Relaxed surfaces of Mg17Te18Rb2 (P-4m2)

Miller indices refer to the conventional cell with roughly a = 4.6 Å, c = 59.3 Å. A slab's termination, or an adsorbate's site, needn't be the most stable one. Unless it was free, the lattice is the bulk crystal's, which may come from another functional.

A (001) slab (17 Mg, 2 Rb and 18 Te atoms), relaxed in r2SCAN+rVV10:
37
Lattice="4.6033 0 0 0 4.6033 0 0 0 72.5834" pbc="T T F"
Rb 0 2.302 7.986
Te 2.302 0 9.299
Mg 0 0 10.97
Te 0 2.302 12.54
Mg 2.302 2.302 14.121
Te 2.302 0 15.706
Mg 0 0 17.29
Te 0 2.302 18.874
Mg 2.302 2.302 20.457
Te 2.302 0 22.041
Mg 0 0 23.625
Te 0 2.302 25.208
Mg 2.302 2.302 26.792
Te 2.302 0 28.375
Mg 0 0 29.958
Te 0 2.302 31.542
Mg 2.302 2.302 33.125
Te 2.302 0 34.708
Mg 0 0 36.292
Te 0 2.302 37.875
Mg 2.302 2.302 39.458
Te 2.302 0 41.042
Mg 0 0 42.625
Te 0 2.302 44.208
Mg 2.302 2.302 45.792
Te 2.302 0 47.375
Mg 0 0 48.959
Te 0 2.302 50.542
Mg 2.302 2.302 52.126
Te 2.302 0 53.71
Mg 0 0 55.293
Te 0 2.302 56.877
Mg 2.302 2.302 58.463
Te 2.302 0 60.044
Mg 0 0 61.614
Te 0 2.302 63.284
Rb 2.302 0 64.597

A (101) slab (51 Mg, 6 Rb and 54 Te atoms), relaxed in r2SCAN+rVV10 with the first 43 atoms held:
111
Lattice="4.6033 0 0 0 59.335 0 0 0 29.5183" pbc="T T F"
Te 0 57.219 12.171
Rb 2.302 30.364 12.389
Mg 2.302 2.624 12.539
Mg 0 33.356 12.622
Te 0 4.204 12.662
Te 2.302 34.922 12.744
Mg 2.302 8.944 13.031
Mg 0 39.66 13.113
Te 0 10.524 13.154
Te 2.302 41.241 13.236
Mg 2.302 15.264 13.523
Te 0 16.844 13.646
Mg 0 45.981 13.605
Te 2.302 47.561 13.728
Mg 2.302 21.586 14.015
Te 0 23.163 14.138
Mg 0 52.301 14.097
Te 2.302 53.881 14.219
Rb 0 27.721 14.492
Mg 0 58.621 14.588
Te 2.302 0.866 14.711
Te 0 31.519 14.788
Mg 0 5.605 15.08
Te 2.302 7.185 15.203
Mg 2.302 36.32 15.162
Te 0 37.902 15.285
Mg 0 11.925 15.572
Te 2.302 13.505 15.695
Mg 2.302 42.642 15.654
Te 0 44.223 15.776
Mg 0 18.246 16.064
Mg 2.302 48.963 16.145
Te 2.302 19.826 16.187
Te 0 50.543 16.268
Mg 0 24.55 16.554
Mg 2.302 55.282 16.637
Te 2.302 26.209 16.683
Te 0 56.862 16.76
Rb 2.302 30.007 16.979
Mg 2.302 2.267 17.129
Mg 0 32.999 17.212
Te 0 3.847 17.252
Te 2.302 34.565 17.334
Te 0 4.897 7.895
Te 2.302 35.339 8.073
Te 0 11.049 8.42
Mg 2.302 3.641 8.465
Te 2.302 41.726 8.508
Mg 0 33.993 8.779
Te 0 17.354 8.928
Mg 2.302 9.745 8.999
Te 2.302 48.047 9
Mg 0 40.382 9.083
Te 0 23.727 9.36
Rb 0 28.009 9.379
Mg 2.302 16.034 9.508
Te 2.302 54.403 9.488
Mg 0 46.711 9.576
Te 2.302 1.303 9.952
Mg 2.302 22.403 9.984
Mg 0 53.045 10.064
Te 0 31.749 10.255
Mg 0 5.988 10.478
Mg 2.302 36.615 10.491
Mg 0 59.285 10.514
Te 2.302 7.528 10.632
Te 0 38.215 10.752
Mg 0 12.255 10.929
Mg 2.302 42.945 10.982
Te 2.302 13.821 11.134
Te 0 44.526 11.232
Mg 0 18.585 11.417
Mg 2.302 49.266 11.483
Te 2.302 20.181 11.596
Te 0 50.858 11.702
Te 2.302 26.65 11.839
Mg 0 24.945 11.893
Mg 2.302 55.563 11.996
Mg 2.302 8.516 17.713
Te 0 10.111 17.676
Mg 0 39.325 17.71
Te 2.302 40.878 17.81
Mg 2.302 14.858 18.188
Te 0 16.444 18.188
Mg 0 45.592 18.249
Te 2.302 47.165 18.269
Mg 2.302 21.176 18.679
Te 0 22.716 18.665
Mg 0 51.934 18.761
Te 2.302 53.492 18.754
Mg 2.302 36.743 18.952
Mg 0 58.492 19.223
Te 2.302 0.669 19.296
Mg 0 5.704 19.258
Te 0 31.217 19.318
Mg 0 12.014 19.662
Rb 0 27.428 19.71
Mg 2.302 42.81 19.771
Te 2.302 6.966 19.986
Te 0 37.723 20.017
Mg 0 18.368 20.162
Mg 2.302 49.101 20.231
Te 2.302 13.237 20.429
Te 0 44.015 20.537
Mg 2.302 55.559 20.623
Te 2.302 19.567 20.947
Rb 2.302 33.145 20.912
Te 0 50.299 21.002
Mg 0 24.089 21.097
Te 0 56.713 21.393
Te 2.302 25.341 21.754

A (102) slab (51 Mg, 6 Rb and 54 Te atoms), relaxed in r2SCAN+rVV10 with the first 39 atoms held:
111
Lattice="4.6033 0 0 0 59.8683 0 0 0 29.3006" pbc="T T F"
Te 0 16.163 12.253
Mg 0 32.705 12.499
Te 2.302 34.257 12.74
Mg 2.302 48.704 12.659
Mg 0 4.847 12.822
Te 0 50.269 12.903
Mg 2.302 20.863 12.985
Te 2.302 6.413 13.065
Te 0 22.426 13.228
Mg 0 38.953 13.471
Mg 2.302 54.967 13.634
Te 2.302 40.519 13.715
Mg 0 11.111 13.797
Rb 0 26.943 13.931
Te 0 56.533 13.878
Te 2.302 12.677 14.04
Mg 0 45.218 14.446
Te 0 30.707 14.517
Mg 2.302 1.362 14.609
Te 2.302 46.784 14.69
Mg 0 17.376 14.771
Te 0 2.928 14.852
Te 2.302 18.942 15.015
Mg 2.302 35.466 15.258
Mg 0 51.481 15.421
Te 0 37.033 15.501
Mg 2.302 7.625 15.583
Mg 0 23.624 15.744
Te 2.302 53.047 15.664
Te 0 9.191 15.827
Te 2.302 25.268 16
Mg 2.302 41.732 16.233
Mg 0 57.745 16.396
Te 0 43.298 16.476
Mg 2.302 13.889 16.558
Rb 2.302 29.032 16.586
Te 2.302 59.31 16.639
Te 0 15.455 16.802
Mg 0 31.997 17.047
Te 2.302 35.002 8.117
Te 0 51.234 8.219
Te 2.302 7.395 8.383
Te 0 23.508 8.456
Mg 0 33.609 8.726
Mg 2.302 49.937 8.721
Mg 0 6.105 8.89
Rb 0 27.726 8.876
Mg 2.302 22.247 9.045
Te 2.302 41.351 8.984
Te 0 57.397 9.146
Te 2.302 13.586 9.358
Mg 0 39.949 9.466
Mg 2.302 56.03 9.631
Mg 0 12.219 9.841
Te 0 31.255 10.02
Te 2.302 47.491 10.021
Te 0 3.649 10.174
Te 2.302 19.769 10.281
Mg 0 46.091 10.506
Mg 2.302 36.107 10.625
Mg 2.302 2.268 10.683
Mg 0 18.407 10.838
Mg 0 52.192 10.855
Mg 2.302 8.347 11.024
Te 0 37.691 10.989
Te 2.302 53.731 11.118
Mg 0 24.41 11.161
Te 2.302 26.072 11.181
Te 0 9.884 11.277
Mg 2.302 42.289 11.574
Mg 0 58.325 11.763
Mg 2.302 14.547 11.968
Te 0 43.872 11.963
Te 2.302 0.029 12.112
Rb 2.302 29.709 12.073
Te 2.302 33.607 17.307
Mg 2.302 47.884 17.347
Te 0 49.495 17.324
Mg 0 4.021 17.522
Te 2.302 5.634 17.482
Te 0 21.604 17.615
Mg 2.302 20.041 17.67
Mg 0 38.293 18.046
Te 2.302 39.798 18.218
Mg 2.302 54.197 18.289
Te 0 55.759 18.332
Mg 0 10.342 18.456
Te 2.302 11.903 18.496
Te 0 30.054 18.995
Mg 2.302 35.66 19.095
Mg 0 44.66 19.093
Rb 0 26.188 19.184
Mg 2.302 0.779 19.278
Mg 0 16.812 19.45
Te 2.302 46.147 19.38
Te 0 2.277 19.542
Mg 0 51.196 19.489
Mg 2.302 7.332 19.65
Te 2.302 18.31 19.716
Mg 0 22.685 20.194
Te 0 36.519 20.231
Mg 2.302 41.668 20.288
Te 2.302 52.361 20.344
Mg 0 57.603 20.418
Te 0 8.498 20.503
Mg 2.302 13.755 20.576
Rb 2.302 31.878 20.731
Te 2.302 23.909 20.931
Te 0 42.733 21.146
Te 2.302 58.688 21.279
Te 0 14.837 21.439

A (101) slab (51 Mg, 6 Rb and 54 Te atoms), relaxed in r2SCAN+rVV10 with the first 42 atoms held:
111
Lattice="4.6033 0 0 0 59.335 0 0 0 29.3954" pbc="T T F"
Mg 0 52.301 12.144
Te 0 23.163 12.185
Te 2.302 53.881 12.267
Rb 0 27.721 12.539
Mg 0 58.621 12.635
Te 2.302 0.866 12.758
Te 0 31.519 12.835
Mg 0 5.605 13.127
Mg 2.302 36.32 13.209
Te 2.302 7.185 13.25
Te 0 37.902 13.332
Mg 0 11.925 13.619
Te 2.302 13.505 13.742
Mg 2.302 42.642 13.701
Te 0 44.223 13.824
Mg 0 18.246 14.111
Te 2.302 19.826 14.234
Mg 2.302 48.963 14.192
Te 0 50.543 14.315
Mg 0 24.55 14.601
Te 2.302 26.209 14.73
Mg 2.302 55.282 14.684
Te 0 56.862 14.807
Rb 2.302 30.007 15.026
Mg 2.302 2.267 15.176
Te 0 3.847 15.299
Mg 0 32.999 15.259
Te 2.302 34.565 15.381
Mg 2.302 8.587 15.668
Mg 0 39.303 15.749
Te 0 10.167 15.791
Te 2.302 40.884 15.872
Mg 2.302 14.907 16.16
Mg 0 45.624 16.241
Te 0 16.487 16.283
Te 2.302 47.204 16.364
Mg 2.302 21.229 16.651
Mg 0 51.944 16.733
Te 0 22.806 16.774
Te 2.302 53.524 16.856
Rb 0 27.363 17.129
Mg 0 58.264 17.225
Rb 0 28.414 7.224
Te 2.302 1.558 7.991
Te 0 31.583 8.303
Te 2.302 7.714 8.516
Mg 0 0.296 8.559
Te 0 38.34 8.617
Te 2.302 14.011 9.015
Mg 0 6.404 9.093
Te 0 44.708 9.103
Mg 2.302 36.98 9.206
Te 2.302 20.373 9.503
Te 2.302 26.353 9.501
Mg 0 12.685 9.594
Te 0 51.124 9.634
Mg 2.302 43.365 9.679
Te 0 57.297 10.048
Mg 0 19.027 10.091
Mg 0 24.927 10.094
Mg 2.302 49.756 10.2
Rb 2.302 30.226 10.431
Mg 0 33.194 10.457
Mg 2.302 2.644 10.575
Mg 2.302 55.939 10.6
Te 0 4.191 10.727
Te 2.302 34.815 10.866
Mg 2.302 8.912 11.025
Mg 0 39.591 11.065
Te 0 10.484 11.231
Te 2.302 41.181 11.331
Mg 2.302 15.227 11.508
Mg 0 45.932 11.581
Te 0 16.817 11.709
Te 2.302 47.534 11.793
Mg 2.302 21.543 12.025
Te 2.302 0.51 17.247
Te 0 31.062 17.489
Mg 0 5.166 17.81
Te 2.302 6.77 17.774
Mg 2.302 35.956 17.829
Te 0 37.524 17.907
Mg 0 11.51 18.282
Te 2.302 13.099 18.275
Mg 2.302 42.248 18.344
Te 0 43.829 18.365
Mg 0 17.854 18.777
Te 2.302 19.424 18.764
Mg 2.302 48.594 18.854
Te 0 50.159 18.854
Mg 0 33.279 19.025
Mg 2.302 2.317 19.305
Mg 2.302 55.169 19.311
Mg 0 24.448 19.435
Te 0 56.696 19.404
Te 2.302 26.077 19.47
Mg 2.302 8.669 19.759
Mg 0 39.46 19.86
Rb 2.302 29.711 20.006
Te 0 3.574 20.054
Te 2.302 34.288 20.083
Mg 2.302 15.017 20.249
Mg 0 45.759 20.329
Te 0 9.898 20.526
Te 2.302 40.671 20.628
Mg 2.302 21.433 20.667
Mg 0 52.226 20.718
Te 0 16.229 21.018
Te 2.302 46.965 21.098
Te 0 22.581 21.49
Te 2.302 53.394 21.48
